Relaxed structures from a DFT study of Ru(tmm)(CO)3 adsorbed on Al-terminated RuAl(100)

They can include metastable forms and reference structures, such as a clean host or a free molecule. Learned potentials proposed many of the starting structures, and made any amorphous part.

A slab (Al72C7H6O3Ru55), relaxed in rev-vdW-DF2 with the first 72 atoms held:
143
Lattice="12.6974 0 0 0 12.6974 0 0 0 27.5" pbc="T T F"
Al 0 0 6
Al 4.233 0 6
Al 8.465 0 6
Al 2.116 2.116 6
Al 6.349 2.116 6
Al 10.581 2.116 6
Al 0 4.233 6
Al 4.233 4.233 6
Al 8.465 4.233 6
Al 2.116 6.349 6
Al 6.349 6.349 6
Al 10.581 6.349 6
Al 0 8.465 6
Al 4.233 8.465 6
Al 8.465 8.465 6
Al 2.116 10.581 6
Al 6.349 10.581 6
Al 10.581 10.581 6
Ru 2.116 0 7.496
Ru 6.349 0 7.496
Ru 10.581 0 7.496
Ru 0 2.116 7.496
Ru 4.233 2.116 7.496
Ru 8.465 2.116 7.496
Ru 2.116 4.233 7.496
Ru 6.349 4.233 7.496
Ru 10.581 4.233 7.496
Ru 0 6.349 7.496
Ru 4.233 6.349 7.496
Ru 8.465 6.349 7.496
Ru 2.116 8.465 7.496
Ru 6.349 8.465 7.496
Ru 10.581 8.465 7.496
Ru 0 10.581 7.496
Ru 4.233 10.581 7.496
Ru 8.465 10.581 7.496
Al 0 0 8.993
Al 4.233 0 8.993
Al 8.465 0 8.993
Al 2.116 2.116 8.993
Al 6.349 2.116 8.993
Al 10.581 2.116 8.993
Al 0 4.233 8.993
Al 4.233 4.233 8.993
Al 8.465 4.233 8.993
Al 2.116 6.349 8.993
Al 6.349 6.349 8.993
Al 10.581 6.349 8.993
Al 0 8.465 8.993
Al 4.233 8.465 8.993
Al 8.465 8.465 8.993
Al 2.116 10.581 8.993
Al 6.349 10.581 8.993
Al 10.581 10.581 8.993
Ru 2.116 0 10.489
Ru 6.349 0 10.489
Ru 10.581 0 10.489
Ru 0 2.116 10.489
Ru 4.233 2.116 10.489
Ru 8.465 2.116 10.489
Ru 2.116 4.233 10.489
Ru 6.349 4.233 10.489
Ru 10.581 4.233 10.489
Ru 0 6.349 10.489
Ru 4.233 6.349 10.489
Ru 8.465 6.349 10.489
Ru 2.116 8.465 10.489
Ru 6.349 8.465 10.489
Ru 10.581 8.465 10.489
Ru 0 10.581 10.489
Ru 4.233 10.581 10.489
Ru 8.465 10.581 10.489
Al 12.687 4.231 11.948
Al 0.001 0.001 11.956
Al 4.232 0.006 11.958
Al 8.463 0.003 11.957
Al 2.125 2.107 11.966
Al 6.348 2.123 11.982
Al 10.582 2.114 11.961
Al 4.246 4.225 11.963
Al 8.447 4.231 11.962
Al 6.352 6.339 11.963
Al 2.113 6.366 11.962
Al 10.588 6.352 11.956
Al 0.005 8.465 11.962
Al 4.228 8.463 11.959
Al 8.465 8.465 11.953
Al 2.115 10.575 11.963
Al 6.35 10.588 11.958
Al 10.584 10.58 11.954
Ru 2.121 4.24 13.44
Ru 2.113 0.011 13.522
Ru 6.344 0.028 13.534
Ru 10.589 -0.001 13.524
Ru 4.242 2.134 13.538
Ru 8.443 2.116 13.537
Ru 10.577 4.234 13.506
Ru 4.22 6.331 13.501
Ru 8.466 6.352 13.53
Ru 6.352 8.465 13.534
Ru 10.582 8.465 13.531
Ru 0.001 10.583 13.536
Ru 4.235 10.579 13.517
Ru 8.468 10.58 13.526
Ru 0.024 2.112 13.554
Ru 6.318 4.208 13.566
Ru 0.022 6.348 13.55
Ru 2.117 8.449 13.566
Al 0.019 4.226 14.744
Al 0.01 0.001 14.794
Al 4.221 0.016 14.758
Al 8.467 0.005 14.763
Al 10.572 2.123 14.762
Al 8.454 4.231 14.759
Al 6.322 6.325 14.768
Al 10.595 6.34 14.77
Al 4.237 8.441 14.768
Al 0 8.464 14.788
Al 8.466 8.464 14.78
Al 2.125 10.592 14.774
Al 6.346 10.606 14.765
Al 10.582 10.584 14.779
Al 2.161 2.158 14.877
Al 4.184 4.222 14.91
Al 2.136 6.319 14.908
Al 6.321 2.126 15.055
C 2.992 4.644 16.649
O 2.353 5.73 16.745
C 6.529 2.08 17.107
C 1.8 1.674 17.245
H 7.056 1.124 17.267
H 7.245 2.887 17.336
O 0.996 0.855 17.517
Ru 3.219 2.945 17.552
H 4.666 0.143 17.682
C 5.392 2.148 18.052
C 4.516 1.066 18.253
H 5.615 4.269 18.477
C 5.033 3.377 18.728
C 2.281 3.502 19.057
H 3.968 0.951 19.19
H 4.763 3.318 19.785
O 1.684 3.891 19.971

A slab (Al72C7H6O3Ru55), relaxed in rev-vdW-DF2 with the first 72 atoms held:
143
Lattice="12.6974 0 0 0 12.6974 0 0 0 27.5" pbc="T T F"
Al 0 0 6
Al 4.233 0 6
Al 8.465 0 6
Al 2.116 2.116 6
Al 6.349 2.116 6
Al 10.581 2.116 6
Al 0 4.233 6
Al 4.233 4.233 6
Al 8.465 4.233 6
Al 2.116 6.349 6
Al 6.349 6.349 6
Al 10.581 6.349 6
Al 0 8.465 6
Al 4.233 8.465 6
Al 8.465 8.465 6
Al 2.116 10.581 6
Al 6.349 10.581 6
Al 10.581 10.581 6
Ru 2.116 0 7.496
Ru 6.349 0 7.496
Ru 10.581 0 7.496
Ru 0 2.116 7.496
Ru 4.233 2.116 7.496
Ru 8.465 2.116 7.496
Ru 2.116 4.233 7.496
Ru 6.349 4.233 7.496
Ru 10.581 4.233 7.496
Ru 0 6.349 7.496
Ru 4.233 6.349 7.496
Ru 8.465 6.349 7.496
Ru 2.116 8.465 7.496
Ru 6.349 8.465 7.496
Ru 10.581 8.465 7.496
Ru 0 10.581 7.496
Ru 4.233 10.581 7.496
Ru 8.465 10.581 7.496
Al 0 0 8.993
Al 4.233 0 8.993
Al 8.465 0 8.993
Al 2.116 2.116 8.993
Al 6.349 2.116 8.993
Al 10.581 2.116 8.993
Al 0 4.233 8.993
Al 4.233 4.233 8.993
Al 8.465 4.233 8.993
Al 2.116 6.349 8.993
Al 6.349 6.349 8.993
Al 10.581 6.349 8.993
Al 0 8.465 8.993
Al 4.233 8.465 8.993
Al 8.465 8.465 8.993
Al 2.116 10.581 8.993
Al 6.349 10.581 8.993
Al 10.581 10.581 8.993
Ru 2.116 0 10.489
Ru 6.349 0 10.489
Ru 10.581 0 10.489
Ru 0 2.116 10.489
Ru 4.233 2.116 10.489
Ru 8.465 2.116 10.489
Ru 2.116 4.233 10.489
Ru 6.349 4.233 10.489
Ru 10.581 4.233 10.489
Ru 0 6.349 10.489
Ru 4.233 6.349 10.489
Ru 8.465 6.349 10.489
Ru 2.116 8.465 10.489
Ru 6.349 8.465 10.489
Ru 10.581 8.465 10.489
Ru 0 10.581 10.489
Ru 4.233 10.581 10.489
Ru 8.465 10.581 10.489
Al 0.001 0.002 11.95
Al 10.581 10.579 11.949
Al 4.234 0.013 11.96
Al 8.462 0 11.951
Al 2.127 2.122 11.977
Al 6.341 2.122 11.981
Al 10.577 2.116 11.955
Al 0.013 4.233 11.96
Al 4.231 4.224 11.978
Al 8.453 4.232 11.957
Al 2.116 6.343 11.968
Al 6.347 6.34 11.962
Al 10.585 6.351 11.954
Al 0.001 8.461 11.953
Al 4.233 8.455 11.955
Al 8.466 8.464 11.951
Al 2.116 10.58 11.952
Al 6.351 10.59 11.956
Ru 2.112 0.002 13.525
Ru 6.354 0.033 13.534
Ru 0.004 2.112 13.531
Ru 8.443 2.114 13.522
Ru 10.582 4.235 13.511
Ru 4.224 6.324 13.528
Ru 0.011 6.352 13.538
Ru 8.465 6.353 13.527
Ru 2.116 8.46 13.534
Ru 6.354 8.468 13.529
Ru 10.581 8.465 13.528
Ru -0.001 10.579 13.519
Ru 4.234 10.58 13.51
Ru 8.467 10.578 13.522
Ru 10.581 12.694 13.514
Ru 4.247 2.133 13.562
Ru 2.139 4.231 13.557
Ru 6.326 4.207 13.552
Al 4.233 0.01 14.751
Al 8.467 0.002 14.763
Al 10.565 2.117 14.758
Al 0.014 4.229 14.758
Al 8.456 4.227 14.75
Al 6.33 6.331 14.761
Al 10.588 6.345 14.771
Al 0.001 8.467 14.774
Al 4.237 8.45 14.751
Al 8.466 8.465 14.779
Al 2.12 10.582 14.767
Al 6.347 10.609 14.76
Al 10.582 10.583 14.772
Al 12.694 12.695 14.766
Al 2.119 2.105 14.851
Al 2.119 6.355 14.852
Al 4.234 4.213 14.964
Al 6.334 2.143 15.064
O 2.095 2.127 16.93
O 2.403 6.316 16.89
C 6.519 1.968 17.09
H 7.614 1.842 17.214
H 6.913 4.736 17.201
H 6.082 0.984 17.342
C 3.192 5.493 17.27
C 2.906 2.858 17.427
C 6.103 2.953 18.131
Ru 4.103 4.106 18.08
C 6.408 4.343 18.089
H 6.595 4.888 19.015
C 5.301 2.543 19.238
H 4.941 1.512 19.26
C 3.781 4.821 19.846
H 5.461 2.991 20.218
O 3.395 5.207 20.866

A slab (Al72C7H6O3Ru55), relaxed in rev-vdW-DF2 with the first 72 atoms held:
143
Lattice="12.6974 0 0 0 12.6974 0 0 0 27.5" pbc="T T F"
Al 0 0 6
Al 4.233 0 6
Al 8.465 0 6
Al 2.116 2.116 6
Al 6.349 2.116 6
Al 10.581 2.116 6
Al 0 4.233 6
Al 4.233 4.233 6
Al 8.465 4.233 6
Al 2.116 6.349 6
Al 6.349 6.349 6
Al 10.581 6.349 6
Al 0 8.465 6
Al 4.233 8.465 6
Al 8.465 8.465 6
Al 2.116 10.581 6
Al 6.349 10.581 6
Al 10.581 10.581 6
Ru 2.116 0 7.496
Ru 6.349 0 7.496
Ru 10.581 0 7.496
Ru 0 2.116 7.496
Ru 4.233 2.116 7.496
Ru 8.465 2.116 7.496
Ru 2.116 4.233 7.496
Ru 6.349 4.233 7.496
Ru 10.581 4.233 7.496
Ru 0 6.349 7.496
Ru 4.233 6.349 7.496
Ru 8.465 6.349 7.496
Ru 2.116 8.465 7.496
Ru 6.349 8.465 7.496
Ru 10.581 8.465 7.496
Ru 0 10.581 7.496
Ru 4.233 10.581 7.496
Ru 8.465 10.581 7.496
Al 0 0 8.993
Al 4.233 0 8.993
Al 8.465 0 8.993
Al 2.116 2.116 8.993
Al 6.349 2.116 8.993
Al 10.581 2.116 8.993
Al 0 4.233 8.993
Al 4.233 4.233 8.993
Al 8.465 4.233 8.993
Al 2.116 6.349 8.993
Al 6.349 6.349 8.993
Al 10.581 6.349 8.993
Al 0 8.465 8.993
Al 4.233 8.465 8.993
Al 8.465 8.465 8.993
Al 2.116 10.581 8.993
Al 6.349 10.581 8.993
Al 10.581 10.581 8.993
Ru 2.116 0 10.489
Ru 6.349 0 10.489
Ru 10.581 0 10.489
Ru 0 2.116 10.489
Ru 4.233 2.116 10.489
Ru 8.465 2.116 10.489
Ru 2.116 4.233 10.489
Ru 6.349 4.233 10.489
Ru 10.581 4.233 10.489
Ru 0 6.349 10.489
Ru 4.233 6.349 10.489
Ru 8.465 6.349 10.489
Ru 2.116 8.465 10.489
Ru 6.349 8.465 10.489
Ru 10.581 8.465 10.489
Ru 0 10.581 10.489
Ru 4.233 10.581 10.489
Ru 8.465 10.581 10.489
Al 10.581 2.116 11.947
Al 0.003 4.235 11.949
Al 12.693 -0.001 11.955
Al 2.12 2.115 11.952
Al 6.346 2.101 11.961
Al 4.23 4.229 11.953
Al 8.464 4.229 11.954
Al 2.115 6.347 11.951
Al 6.35 6.359 11.955
Al 10.581 6.353 11.952
Al 4.234 8.467 11.957
Al 8.464 8.478 11.975
Al 12.694 8.463 11.954
Al 2.127 10.583 11.955
Al 6.36 10.591 11.979
Al 10.566 10.579 11.962
Al 4.244 12.696 11.974
Al 8.455 12.687 11.986
Ru 2.12 0 13.533
Ru 10.558 0.004 13.52
Ru 0.003 2.119 13.512
Ru 4.227 2.106 13.535
Ru 8.47 2.094 13.517
Ru 2.115 4.234 13.529
Ru 6.346 4.232 13.51
Ru 10.584 4.236 13.511
Ru 0.001 6.348 13.529
Ru 4.226 6.35 13.528
Ru 8.465 6.352 13.531
Ru 2.118 8.459 13.528
Ru 6.354 8.496 13.529
Ru 10.571 8.46 13.536
Ru -0.001 10.578 13.511
Ru 4.263 10.587 13.53
Ru 8.447 10.601 13.576
Ru 6.367 12.679 13.572
Al 6.346 6.364 14.745
Al 2.131 10.579 14.746
Al 2.112 2.113 14.773
Al 6.351 2.104 14.753
Al 10.584 2.12 14.752
Al 4.236 4.224 14.769
Al 8.464 4.216 14.755
Al 12.694 4.23 14.771
Al 2.115 6.348 14.779
Al 10.578 6.345 14.772
Al 4.251 8.483 14.776
Al 12.689 8.469 14.77
Al 10.569 10.585 14.759
Al 12.681 12.696 14.756
Al 4.231 -0.001 14.857
Al 8.464 8.462 14.853
Al 6.368 10.601 14.981
Al 8.454 12.692 15.065
O 8.106 8.401 16.856
O 4.184 12.344 16.857
C 8.732 0.352 17.085
H 9.828 0.256 17.184
H 8.499 1.427 17.163
C 7.317 9.247 17.209
C 5.031 11.555 17.213
Ru 6.505 10.728 18.005
H 9.457 10.65 18.235
C 8.097 12.34 18.216
H 6.385 0.962 18.402
C 8.6 11.106 18.74
C 6.883 0.088 18.832
C 5.862 10.046 19.686
H 8.555 10.918 19.814
H 6.755 12.68 19.91
O 5.396 9.57 20.631
